Relaxed crystal structures

CsMo2O3(PO4)2 (P21/c), relaxed in r2SCAN+U:
{"group": "P2_1/c", "cell": {"a": 10.185, "b": 8.764, "c": 11.585, "beta": 104.14}, "sites": [["Cs", "4e", 0.0934, 0.2321, 0.0726], ["Mo", "4e", 0.1976, 0.7282, 0.2247], ["Mo", "4e", 0.3821, 0.2423, 0.8868], ["P", "4e", 0.2954, 0.5843, 0.9887], ["P", "4e", 0.4782, 0.0788, 0.1656], ["O", "4e", 0.0503, 0.6384, 0.2258], ["O", "4e", 0.1593, 0.6137, 0.6378], ["O", "4e", 0.2088, 0.6714, 0.8795], ["O", "4e", 0.2171, 0.5973, 0.0872], ["O", "4e", 0.2346, 0.1567, 0.8216], ["O", "4e", 0.295, 0.0856, 0.4604], ["O", "4e", 0.3839, 0.6606, 0.2988], ["O", "4e", 0.389, 0.12, 0.25], ["O", "4e", 0.4034, 0.1239, 0.0401], ["O", "4e", 0.4346, 0.6525, 0.0261], ["O", "4e", 0.4998, 0.594, 0.6747]]}

Mo4O11 (Pnma), relaxed in r2SCAN+U:
{"group": "Pnma", "cell": {"a": 24.595, "b": 5.514, "c": 6.814}, "sites": [["Mo", "4c", 0.0291, 0.25, 0.1543], ["Mo", "4c", 0.0858, 0.75, 0.479], ["Mo", "4c", 0.1469, 0.25, 0.8001], ["Mo", "4c", 0.2047, 0.75, 0.1296], ["O", "4a", 0, 0, 0], ["O", "8d", 0.0638, -0.0049, 0.3266], ["O", "8d", 0.1267, 0.002, 0.6545], ["O", "8d", 0.1893, 0.0077, 0.9905], ["O", "4c", 0.0321, 0.75, 0.6567], ["O", "4c", 0.0941, 0.25, -0.0239], ["O", "4c", 0.1637, 0.75, 0.3421], ["O", "4c", 0.2245, 0.25, 0.6799]]}

CsMoP2O7 (P21/c), relaxed in r2SCAN+U:
{"group": "P2_1/c", "cell": {"a": 7.749, "b": 10.435, "c": 8.55, "beta": 104.78}, "sites": [["Cs", "4e", 0.1957, 0.3077, 0.0482], ["Mo", "4e", 0.2379, 0.6008, 0.758], ["P", "4e", 0.4283, 0.6306, 0.1863], ["P", "4e", 0.1294, 0.5977, 0.3284], ["O", "4e", 0.0854, 0.7324, 0.2598], ["O", "4e", 0.3227, 0.6028, 0.0155], ["O", "4e", 0.6142, 0.5734, 0.233], ["O", "4e", 0.1441, 0.5894, 0.5061], ["O", "4e", 0.9963, 0.5037, 0.2276], ["O", "4e", 0.3217, 0.5594, 0.3022], ["O", "4e", 0.4414, 0.7724, 0.2311]]}

Mo3O(P2O7)2 (Pmmn), relaxed in r2SCAN+U:
{"group": "Pmmn", "origin": 2, "cell": {"a": 5.567, "b": 12.061, "c": 8.492}, "sites": [["Mo", "4e", 0.25, 0.9868, 0.2557], ["Mo", "2a", 0.25, 0.25, 0.2039], ["P", "4e", 0.25, 0.1284, 0.6125], ["P", "4e", 0.25, 0.872, 0.8814], ["O", "2a", 0.25, 0.25, 1.0103], ["O", "8g", 0.5217, 0.1219, 0.2224], ["O", "8g", 0.524, 0.8739, 0.289], ["O", "4e", 0.25, 0.0437, 0.4832], ["O", "4e", 0.25, 0.9537, 0.0111], ["O", "2a", 0.25, 0.25, 0.5203], ["O", "2b", 0.25, 0.75, 0.9536]]}

Cs2MoO(P2O7) (Pba2), relaxed in r2SCAN+U:
{"group": "Pba2", "cell": {"a": 8.48, "b": 8.742, "c": 6.122}, "sites": [["Cs", "4c", 0.1711, 0.319, 0], ["Mo", "2a", 0, 0, 0.481], ["P", "4c", 0.1275, 0.6197, 0.4995], ["O", "2a", 0, 0, 0.7675], ["O", "2b", 0, 0.5, 0.3992], ["O", "4c", 0.0765, 0.7738, 0.4062], ["O", "4c", 0.133, 0.6091, 0.7413], ["O", "4c", 0.2189, 0.0699, 0.3823]]}

Cs4Mo2O7(O2) (Cm), relaxed in r2SCAN+U:
{"group": "Cm", "cell": {"a": 17.306, "b": 13.103, "c": 11.849, "beta": 89.86}, "sites": [["Cs", "2a", 0.346, 0, 0.403], ["Cs", "2a", 0.8308, 0, 0.4173], ["Cs", "2a", 0.4912, 0, 0.7063], ["Cs", "2a", 0.9879, 0, 0.7159], ["Cs", "2a", 0.0836, 0, 0.0825], ["Cs", "2a", 0.5855, 0, 0.0844], ["Cs", "2a", 0.2436, 0, 0.7907], ["Cs", "2a", 0.7417, 0, 0.7929], ["Cs", "4b", 0.165, 0.2608, 0.6115], ["Cs", "4b", 1.0027, 0.2584, 0.2814], ["Cs", "4b", 0.4125, 0.2483, 0.9076], ["Cs", "4b", 0.2606, 0.2605, 0.2038], ["Mo", "2a", 0.1133, 0, 0.4193], ["Mo", "2a", 0.6162, 0, 0.4221], ["Mo", "2a", 0.3588, 0, 0.0696], ["Mo", "2a", 0.863, 0, 0.07], ["Mo", "4b", 0.388, 0.2513, 0.5787], ["Mo", "4b", 0.1368, 0.252, 0.9256], ["O", "2a", 0.1293, 0, 0.5838], ["O", "2a", 0.2024, 0, 0.5232], ["O", "2a", 0.0024, 0, 0.4495], ["O", "2a", 0.0188, 0, 0.3282], ["O", "4b", 0.1616, 0.1014, 0.3208], ["O", "4b", 0.1194, 0.1485, 0.4139], ["O", "2a", 0.5149, 0, 0.4025], ["O", "2a", 0.6402, 0, 0.5683], ["O", "4b", 0.6565, 0.11, 0.3587], ["O", "2a", 0.2569, 0, 0.0722], ["O", "2a", 0.3922, 0, 0.9278], ["O", "4b", 0.3944, 0.1108, 0.1378], ["O", "2a", 0.7613, 0, 0.0854], ["O", "2a", 0.8888, 0, 0.9248], ["O", "4b", 0.9018, 0.1113, 0.1328], ["O", "4b", 0.4892, 0.2511, 0.5967], ["O", "4b", 0.3629, 0.2491, 0.4332], ["O", "4b", 0.3496, 0.142, 0.6463], ["O", "4b", 0.348, 0.363, 0.6407], ["O", "4b", 0.2385, 0.2533, 0.9108], ["O", "4b", 0.1101, 0.2542, 0.0701], ["O", "4b", 0.0985, 0.1407, 0.8617], ["O", "4b", 0.0979, 0.3621, 0.8597]]}

Cs4Mo2O7(O2) (P1), relaxed in r2SCAN+U:
{"group": "P1", "cell": {"a": 17.242, "b": 6.659, "c": 11.738, "alpha": 92.1, "beta": 89.98, "gamma": 89.81}, "sites": [["Cs", "1a", 0.35, 0.23, 0.416], ["Cs", "1a", 0.8368, 0.2284, 0.4227], ["Cs", "1a", 0.5024, 0.2352, 0.7037], ["Cs", "1a", 0.9928, 0.2089, 0.716], ["Cs", "1a", 0.0872, 0.2624, 0.0647], ["Cs", "1a", 0.5879, 0.2593, 0.0755], ["Cs", "1a", 0.2549, 0.2676, 0.7934], ["Cs", "1a", 0.7488, 0.2588, 0.7893], ["Cs", "1a", 0.1703, 0.7818, 0.5978], ["Cs", "1a", 0.6687, 0.7552, 0.5807], ["Cs", "1a", 0.9978, 0.7597, 0.2752], ["Cs", "1a", 0.5103, 0.7654, 0.2888], ["Cs", "1a", 0.4202, 0.7431, 0.9138], ["Cs", "1a", 0.9156, 0.728, 0.9126], ["Cs", "1a", 0.2633, 0.7371, 0.1995], ["Cs", "1a", 0.7551, 0.7248, 0.2054], ["Mo", "1a", 0.1137, 0.2626, 0.411], ["Mo", "1a", 0.6192, 0.2483, 0.4189], ["Mo", "1a", 0.368, 0.2494, 0.074], ["Mo", "1a", 0.86, 0.2391, 0.0747], ["Mo", "1a", 0.395, 0.7436, 0.5773], ["Mo", "1a", 0.8907, 0.7361, 0.5783], ["Mo", "1a", 0.1445, 0.7498, 0.9184], ["Mo", "1a", 0.6422, 0.7519, 0.9184], ["O", "1a", 0.1337, 0.5055, 0.3275], ["O", "1a", 0.0068, 0.2843, 0.358], ["O", "1a", 0.2028, 0.4407, 0.3876], ["O", "1a", 0.0163, 0.1182, 0.4355], ["O", "1a", 0.1753, 1.018, 0.3839], ["O", "1a", 0.1431, 0.2448, 0.5722], ["O", "1a", 0.1394, 0.085, 0.279], ["O", "1a", 0.0911, 0.4137, 0.553], ["O", "1a", 0.5178, 0.2154, 0.4219], ["O", "1a", 0.6551, 0.2773, 0.5603], ["O", "1a", 0.6623, 0.0313, 0.3537], ["O", "1a", 0.6432, 0.4647, 0.3428], ["O", "1a", 0.2662, 0.2737, 0.0685], ["O", "1a", 0.4053, 0.2253, 0.9329], ["O", "1a", 0.3952, 0.0333, 0.1489], ["O", "1a", 0.4084, 0.468, 0.1409], ["O", "1a", 0.7586, 0.2714, 0.0672], ["O", "1a", 0.8985, 0.1977, 0.9352], ["O", "1a", 0.8832, 0.0305, 0.1578], ["O", "1a", 0.9018, 0.462, 0.1337], ["O", "1a", 0.4971, 0.7611, 0.5833], ["O", "1a", 0.3647, 0.7316, 0.4331], ["O", "1a", 0.364, 0.5248, 0.6462], ["O", "1a", 0.3536, 0.9611, 0.6454], ["O", "1a", 0.9913, 0.7768, 0.5849], ["O", "1a", 0.8583, 0.7068, 0.4349], ["O", "1a", 0.8655, 0.5175, 0.6525], ["O", "1a", 0.8435, 0.9496, 0.6421], ["O", "1a", 0.2467, 0.7273, 0.922], ["O", "1a", 0.1064, 0.7623, 0.0586], ["O", "1a", 0.1055, 0.5348, 0.8462], ["O", "1a", 0.1177, 0.9709, 0.8476], ["O", "1a", 0.7442, 0.7306, 0.92], ["O", "1a", 0.606, 0.7746, 0.06], ["O", "1a", 0.6022, 0.5326, 0.8518], ["O", "1a", 0.6137, 0.9672, 0.844]]}

Cs4Mo2O7(O2) (P1), no spin, relaxed in r2SCAN+U:
{"group": "P1", "cell": {"a": 8.599, "b": 6.581, "c": 23.848, "alpha": 90.35, "beta": 90.03, "gamma": 89.68}, "sites": [["Cs", "1a", 0.688, 0.229, 0.2095], ["Cs", "1a", 0.9609, 0.2197, 0.3589], ["Cs", "1a", 0.1553, 0.2318, 0.0261], ["Cs", "1a", 0.4741, 0.2352, 0.3958], ["Cs", "1a", 0.2873, 0.7511, 0.3018], ["Cs", "1a", 0.9801, 0.7367, 0.1228], ["Cs", "1a", 0.8225, 0.717, 0.4579], ["Cs", "1a", 0.5047, 0.7067, 0.0878], ["Cs", "1a", 0.6575, 0.2225, 0.7014], ["Cs", "1a", 0.9775, 0.2263, 0.8429], ["Cs", "1a", 0.1591, 0.2257, 0.5404], ["Cs", "1a", 0.4752, 0.2274, 0.8843], ["Cs", "1a", 0.3157, 0.723, 0.7831], ["Cs", "1a", -0.0034, 0.7237, 0.6413], ["Cs", "1a", 0.8144, 0.7251, 0.9424], ["Cs", "1a", 0.4977, 0.7187, 0.5996], ["Mo", "1a", 0.2178, 0.2305, 0.1981], ["Mo", "1a", 0.7068, 0.2243, 0.0218], ["Mo", "1a", 0.7498, 0.7284, 0.2936], ["Mo", "1a", 0.2656, 0.7256, 0.4615], ["Mo", "1a", 0.2106, 0.2219, 0.7038], ["Mo", "1a", 0.7097, 0.2191, 0.5367], ["Mo", "1a", 0.7629, 0.7244, 0.7798], ["Mo", "1a", 0.264, 0.7304, 0.9479], ["O", "1a", 0.248, 0.4656, 0.1498], ["O", "1a", 0.0124, 0.198, 0.1637], ["O", "1a", 0.3797, 0.4363, 0.1877], ["O", "1a", 0.0381, 0.0533, 0.2092], ["O", "1a", 0.3667, 0.0047, 0.1973], ["O", "1a", 0.2463, 0.2526, 0.28], ["O", "1a", 0.3026, 0.0444, 0.1415], ["O", "1a", 0.1293, 0.3955, 0.2589], ["O", "1a", 0.5027, 0.2516, 0.0204], ["O", "1a", 0.7791, 0.2201, 0.9521], ["O", "1a", 0.7621, -0.0069, 0.0542], ["O", "1a", 0.7893, 0.4355, 0.0571], ["O", "1a", 0.9337, 0.7618, 0.3256], ["O", "1a", 0.7629, 0.7044, 0.2199], ["O", "1a", 0.6653, 0.503, 0.3202], ["O", "1a", 0.6324, 0.9431, 0.3107], ["O", "1a", 0.4707, 0.7123, 0.4618], ["O", "1a", 0.1939, 0.7309, 0.5313], ["O", "1a", 0.19, 0.508, 0.427], ["O", "1a", 0.2029, 0.9499, 0.4271], ["O", "1a", 0.0052, 0.2206, 0.703], ["O", "1a", 0.2797, 0.2251, 0.774], ["O", "1a", 0.2826, -0.0001, 0.6701], ["O", "1a", 0.28, 0.4411, 0.6693], ["O", "1a", 0.5048, 0.2248, 0.5404], ["O", "1a", 0.7713, 0.2156, 0.4655], ["O", "1a", 0.7817, -0.0021, 0.5699], ["O", "1a", 0.7867, 0.4382, 0.5698], ["O", "1a", 0.9683, 0.7216, 0.7807], ["O", "1a", 0.6939, 0.7227, 0.7096], ["O", "1a", 0.6914, 0.5061, 0.8142], ["O", "1a", 0.6931, 0.9473, 0.8136], ["O", "1a", 0.469, 0.7318, 0.9438], ["O", "1a", 0.2033, 0.7304, 0.0191], ["O", "1a", 0.1902, 0.5102, 0.9143], ["O", "1a", 0.1882, 0.9507, 0.9151]]}

Cs4Mo2O7(O2) (P1), relaxed in r2SCAN+U:
{"group": "P1", "cell": {"a": 8.598, "b": 6.58, "c": 23.86, "alpha": 90.39, "beta": 90, "gamma": 89.68}, "sites": [["Cs", "1a", 0.688, 0.229, 0.2095], ["Cs", "1a", 0.9626, 0.2199, 0.3585], ["Cs", "1a", 0.1553, 0.2312, 0.0256], ["Cs", "1a", 0.4756, 0.2353, 0.3955], ["Cs", "1a", 0.2885, 0.7513, 0.3014], ["Cs", "1a", 0.9801, 0.7365, 0.1224], ["Cs", "1a", 0.8241, 0.7172, 0.4576], ["Cs", "1a", 0.5046, 0.7061, 0.087], ["Cs", "1a", 0.6583, 0.2223, 0.7008], ["Cs", "1a", 0.9778, 0.2253, 0.8424], ["Cs", "1a", 0.1606, 0.2262, 0.5401], ["Cs", "1a", 0.4755, 0.2277, 0.8838], ["Cs", "1a", 0.3163, 0.7237, 0.7828], ["Cs", "1a", 0.9979, 0.7244, 0.6409], ["Cs", "1a", 0.8148, 0.7242, 0.942], ["Cs", "1a", 0.4991, 0.7188, 0.5992], ["Mo", "1a", 0.2181, 0.2297, 0.1974], ["Mo", "1a", 0.707, 0.2235, 0.0212], ["Mo", "1a", 0.7511, 0.7282, 0.2934], ["Mo", "1a", 0.267, 0.726, 0.4611], ["Mo", "1a", 0.2116, 0.2223, 0.7034], ["Mo", "1a", 0.7112, 0.2195, 0.5363], ["Mo", "1a", 0.7635, 0.7242, 0.7793], ["Mo", "1a", 0.2642, 0.7297, 0.9474], ["O", "1a", 0.2479, 0.4648, 0.1491], ["O", "1a", 0.0121, 0.1976, 0.1635], ["O", "1a", 0.3802, 0.435, 0.1866], ["O", "1a", 0.0382, 0.0531, 0.209], ["O", "1a", 0.3667, 0.0036, 0.1964], ["O", "1a", 0.2477, 0.2518, 0.2792], ["O", "1a", 0.3017, 0.0431, 0.1408], ["O", "1a", 0.1307, 0.3952, 0.2585], ["O", "1a", 0.5028, 0.2507, 0.0199], ["O", "1a", 0.7792, 0.2192, 0.9515], ["O", "1a", 0.7624, 0.9924, 0.0535], ["O", "1a", 0.7896, 0.4349, 0.0565], ["O", "1a", 0.9351, 0.7619, 0.3253], ["O", "1a", 0.7642, 0.7035, 0.2197], ["O", "1a", 0.6666, 0.503, 0.32], ["O", "1a", 0.6336, 0.9431, 0.3104], ["O", "1a", 0.4722, 0.7126, 0.4614], ["O", "1a", 0.1952, 0.7316, 0.5308], ["O", "1a", 0.1915, 0.5082, 0.4267], ["O", "1a", 0.2044, 0.9501, 0.4266], ["O", "1a", 0.0062, 0.2204, 0.7024], ["O", "1a", 0.2801, 0.2261, 0.7736], ["O", "1a", 0.2841, 1.0004, 0.6699], ["O", "1a", 0.2809, 0.4416, 0.6689], ["O", "1a", 0.5063, 0.2257, 0.5402], ["O", "1a", 0.7726, 0.2152, 0.4651], ["O", "1a", 0.783, 0.9984, 0.5696], ["O", "1a", 0.7886, 0.4388, 0.5692], ["O", "1a", 0.9689, 0.7224, 0.7803], ["O", "1a", 0.695, 0.7219, 0.7091], ["O", "1a", 0.6922, 0.5056, 0.8136], ["O", "1a", 0.6927, 0.9468, 0.813], ["O", "1a", 0.4692, 0.7297, 0.9433], ["O", "1a", 0.2032, 0.731, 0.0185], ["O", "1a", 0.1897, 0.5094, 0.9139], ["O", "1a", 0.1892, 0.95, 0.9144]]}

Cs2Mo2O7 (C2/c), relaxed in r2SCAN+U:
{"group": "C2/c", "cell": {"a": 14.454, "b": 8.248, "c": 8.126, "beta": 91.26}, "sites": [["Cs", "8f", 0.1465, 0.6369, 0.368], ["Mo", "8f", 0.102, 0.1632, 0.3701], ["O", "4e", 0, 0.0728, 0.25], ["O", "8f", 0.0608, 0.2912, 0.5222], ["O", "8f", 0.1666, 0.2822, 0.2389], ["O", "8f", 0.171, 1.0121, 0.4557]]}

Mo7O(P2O7)6 (P1), relaxed in r2SCAN+U:
{"group": "P1", "cell": {"a": 8.873, "b": 9.221, "c": 12.002, "alpha": 89.93, "beta": 90.2, "gamma": 61.13}, "sites": [["Mo", "1a", 0.935, 0, 0.25], ["Mo", "1a", 0.062, 0.0005, 0.9904], ["Mo", "1a", 0.0639, -0.002, 0.507], ["Mo", "1a", 0.3956, 0.3311, -0.0061], ["Mo", "1a", 0.3989, 0.3282, 0.506], ["Mo", "1a", 0.7264, 0.6697, -0.0071], ["Mo", "1a", 0.729, 0.6673, 0.506], ["P", "1a", 0.4213, -0.0047, 0.125], ["P", "1a", 0.7038, 0, 0.8714], ["P", "1a", 0.7414, 0.3453, 0.1249], ["P", "1a", 1.0349, 0.3389, 0.8737], ["P", "1a", 0.0844, 0.6547, 0.1278], ["P", "1a", 0.3749, 0.6654, 0.8698], ["P", "1a", 0.4199, -0.0024, 0.3766], ["P", "1a", 0.7093, -0.0041, 0.6266], ["P", "1a", 0.7395, 0.3452, 0.3715], ["P", "1a", 1.0413, 0.3363, 0.6284], ["P", "1a", 0.084, 0.6539, 0.3734], ["P", "1a", 0.3814, 0.6582, 0.626], ["O", "1a", 0.7501, 0.0014, 0.2522], ["O", "1a", 0.3609, -0.008, 0.2523], ["O", "1a", 0.779, -0.0086, 0.7481], ["O", "1a", 0.664, 0.3647, 0.2486], ["O", "1a", 0.1056, 0.34, 0.7507], ["O", "1a", 1.0219, 0.6393, 0.2515], ["O", "1a", 0.4499, 0.6623, 0.7465], ["O", "1a", 0.2797, -0.0037, 0.0569], ["O", "1a", 0.8363, -0.002, 0.95], ["O", "1a", 0.9113, 0.1691, 0.1339], ["O", "1a", 0.0769, 0.8318, 0.1341], ["O", "1a", 0.2052, 0.825, 0.876], ["O", "1a", 1.0052, 0.191, 0.8812], ["O", "1a", 0.2838, -0.0031, 0.4489], ["O", "1a", 0.8375, -0.0032, 0.5463], ["O", "1a", 0.912, 0.172, 0.3664], ["O", "1a", 0.0831, 0.8272, 0.3672], ["O", "1a", 0.2027, 0.8034, 0.6119], ["O", "1a", 1.0162, 0.1865, 0.6157], ["O", "1a", 0.6212, 0.3347, 0.0453], ["O", "1a", 0.1655, 0.3359, 0.9534], ["O", "1a", 0.2654, 0.5243, 0.1131], ["O", "1a", 0.4451, 0.1451, 0.1143], ["O", "1a", 0.53, 0.1513, 0.8749], ["O", "1a", 0.3513, 0.515, 0.8774], ["O", "1a", 0.6191, 0.3307, 0.45], ["O", "1a", 0.1736, 0.3378, 0.5505], ["O", "1a", 0.2649, 0.5178, 0.3927], ["O", "1a", 0.4363, 0.1549, 0.39], ["O", "1a", 0.5323, 0.1499, 0.6154], ["O", "1a", 0.3693, 0.4973, 0.6166], ["O", "1a", 0.9504, 0.6673, 0.0487], ["O", "1a", 0.51, 0.6624, 0.9485], ["O", "1a", 0.5933, 0.8342, 0.1122], ["O", "1a", 0.7919, 0.4769, 0.1073], ["O", "1a", 0.8609, 0.4984, 0.8801], ["O", "1a", 0.6847, 0.8434, 0.8823], ["O", "1a", 0.9525, 0.6663, 0.454], ["O", "1a", 0.5112, 0.6592, 0.5455], ["O", "1a", 0.5966, 0.8438, 0.3915], ["O", "1a", 0.7845, 0.4803, 0.392], ["O", "1a", 0.8657, 0.4939, 0.6162], ["O", "1a", 0.6844, 0.8432, 0.6158]]}

Mo7O(P2O7)6 (Amm2), relaxed in r2SCAN+U:
{"group": "Amm2", "cell": {"a": 11.948, "b": 5.439, "c": 26.169}, "sites": [["Mo", "2a", 0, 0, 0], ["Mo", "4c", 0.2482, 0, 0.3029], ["Mo", "4c", 0.2541, 0, 0.6377], ["Mo", "4c", 0.2629, 0, 0.9667], ["P", "4c", 0.1229, 0, 0.5188], ["P", "4c", 0.1239, 0, 0.8485], ["P", "4c", 0.1254, 0, 0.1833], ["P", "4c", 0.3756, 0, 0.0898], ["P", "4c", 0.376, 0, 0.757], ["P", "4c", 0.3806, 0, 0.4178], ["O", "2a", 0, 0, 0.0626], ["O", "2a", 0, 0, 0.2039], ["O", "2a", 0, 0, 0.5432], ["O", "2a", 0, 0, 0.8739], ["O", "2b", 0.5, 0, 0.0684], ["O", "2b", 0.5, 0, 0.3904], ["O", "2b", 0.5, 0, 0.7341], ["O", "4c", 0.2012, 0, 0.2293], ["O", "4c", 0.2014, 0, 0.8935], ["O", "4c", 0.2061, 0, 0.5605], ["O", "4c", 0.293, 0, 0.3753], ["O", "4c", 0.2982, 0, 0.7114], ["O", "4c", 0.2995, 0, 0.0447], ["O", "8f", 0.1269, 0.2323, 0.485], ["O", "8f", 0.1321, 0.2318, 0.8165], ["O", "8f", 0.1395, 0.2324, 0.1512], ["O", "8f", 0.3637, 0.2322, 0.7885], ["O", "8f", 0.3646, 0.231, 0.1231], ["O", "8f", 0.3743, 0.2289, 0.4501]]}

Mo4O11 (Pc), relaxed in r2SCAN+U:
{"group": "Pc", "cell": {"a": 6.794, "b": 5.499, "c": 24.736, "beta": 93.76}, "sites": [["Mo", "2a", 0, 0.007, 0], ["Mo", "2a", 0.0112, 0.4926, 0.3236], ["Mo", "2a", 0.0302, 0.4753, 0.6773], ["Mo", "2a", 0.3442, 0.0182, 0.8859], ["Mo", "2a", 0.3468, 0.4815, 0.5579], ["Mo", "2a", 0.6661, 0.0246, 0.7668], ["Mo", "2a", 0.6804, 0.4864, 0.4409], ["Mo", "2a", 0.6842, 0.0079, 0.1203], ["O", "2a", 0.1201, 0.4941, 0.2462], ["O", "2a", 0.1372, 0.2339, 0.8401], ["O", "2a", 0.1763, 0.011, 0.9388], ["O", "2a", 0.1782, 0.2933, 0.0347], ["O", "2a", 0.1812, 0.2704, 0.3468], ["O", "2a", 0.2157, 0.2111, 0.5417], ["O", "2a", 0.2291, 0.4897, 0.6353], ["O", "2a", 0.4693, 0.0086, 0.8097], ["O", "2a", 0.477, 0.2856, 0.9031], ["O", "2a", 0.513, 0.4869, 0.5058], ["O", "2a", 0.5166, 0.2008, 0.4109], ["O", "2a", 0.5171, 0.2331, 0.0979], ["O", "2a", 0.5576, 0.2639, 0.6045], ["O", "2a", 0.5755, 0.008, 0.198], ["O", "2a", 0.785, 0.3074, 0.7768], ["O", "2a", 0.835, 0.2069, 0.2843], ["O", "2a", 0.8423, 0.2346, 0.9702], ["O", "2a", 0.8464, 0.0138, 0.067], ["O", "2a", 0.8458, 0.4843, 0.3756], ["O", "2a", 0.8638, 0.2907, 0.1595], ["O", "2a", 0.8828, 0.2684, 0.4789], ["O", "2a", 0.9097, 0.1935, 0.6666]]}

Mo7O(P2O7)6 (C2/m), relaxed in r2SCAN+U:
{"group": "C2/m", "cell": {"a": 8.584, "b": 5.353, "c": 36.191, "beta": 97.61}, "sites": [["Mo", "2a", 0, 0, 0], ["Mo", "4i", 0.0533, 0, 0.0898], ["Mo", "4i", 0.156, 0, 0.2536], ["Mo", "4i", 0.2476, 0, 0.418], ["P", "4i", 0.3641, 0, 0.0436], ["P", "4i", 0.7174, 0, 0.1309], ["P", "4i", 0.7713, 0, 0.2122], ["P", "4i", 0.5405, 0, 0.2951], ["P", "4i", 0.5861, 0, 0.3767], ["P", "4i", 0.9097, 0, 0.4594], ["O", "4i", 0.2485, 0, 0.0083], ["O", "4i", 0.2824, 0, 0.0783], ["O", "4i", 0.8328, 0, 0.1028], ["O", "4i", 0.8191, 0, 0.1713], ["O", "4i", 0.9189, 0, 0.2392], ["O", "4i", 0.3932, 0, 0.2679], ["O", "4i", 0.4904, 0, 0.3359], ["O", "4i", 0.4693, 0, 0.4039], ["O", "4i", 0.025, 0, 0.4318], ["O", "2c", 0, 0, 0.5], ["O", "8j", 0.9757, 0.2654, 0.0445], ["O", "8j", 0.1175, 0.2665, 0.1284], ["O", "8j", 0.1714, 0.2669, 0.2155], ["O", "8j", 0.1401, 0.2665, 0.2921], ["O", "8j", 0.1894, 0.2668, 0.3797], ["O", "8j", 0.3068, 0.2663, 0.4566]]}

Mo7O(P2O7)6 (Pm), relaxed in r2SCAN+U:
{"group": "Pm", "cell": {"a": 5.144, "b": 12.007, "c": 14.033, "beta": 98.29}, "sites": [["Mo", "1a", 0, 0, 0], ["Mo", "2c", 0.1466, 0.2564, 0.7133], ["Mo", "2c", 0.4819, 0.2535, 0.3834], ["Mo", "2c", 0.8244, 0.2566, 0.0458], ["P", "2c", 0.0134, 0.125, 0.5014], ["P", "2c", 0.2947, 0.3778, 0.9251], ["P", "2c", 0.3582, 0.1238, 0.1701], ["P", "2c", 0.6246, 0.3776, 0.5967], ["P", "2c", 0.6688, 0.1236, 0.8242], ["P", "2c", 0.9535, 0.377, 0.2661], ["O", "1a", 0.1009, 0, 0.485], ["O", "1a", 0.2544, 0, 0.9417], ["O", "1a", 0.4703, 0, 0.1603], ["O", "1a", 0.7374, 0, 0.7929], ["O", "1b", 0.1928, 0.5, 0.9442], ["O", "1b", 0.5324, 0.5, 0.6195], ["O", "1b", 0.8567, 0.5, 0.2848], ["O", "2c", 0.0257, 0.1413, 0.6094], ["O", "2c", 0.0768, 0.12, 0.1101], ["O", "2c", 0.1224, 0.2979, 0.9689], ["O", "2c", 0.2091, 0.1969, 0.4595], ["O", "2c", 0.2281, 0.3671, 0.3244], ["O", "2c", 0.2656, 0.3666, 0.8147], ["O", "2c", 0.3351, 0.1445, 0.2741], ["O", "2c", 0.3797, 0.1417, 0.7903], ["O", "2c", 0.4475, 0.2993, 0.6402], ["O", "2c", 0.5338, 0.1989, 0.1247], ["O", "2c", 0.581, 0.3706, 0.9673], ["O", "2c", 0.6104, 0.3664, 0.4888], ["O", "2c", 0.7312, 0.123, 0.9364], ["O", "2c", 0.7355, 0.138, 0.4482], ["O", "2c", 0.7575, 0.3021, 0.3063], ["O", "2c", 0.8447, 0.2025, 0.7829], ["O", "2c", 0.9126, 0.369, 0.6429], ["O", "2c", 0.9584, 0.3623, 0.1602]]}
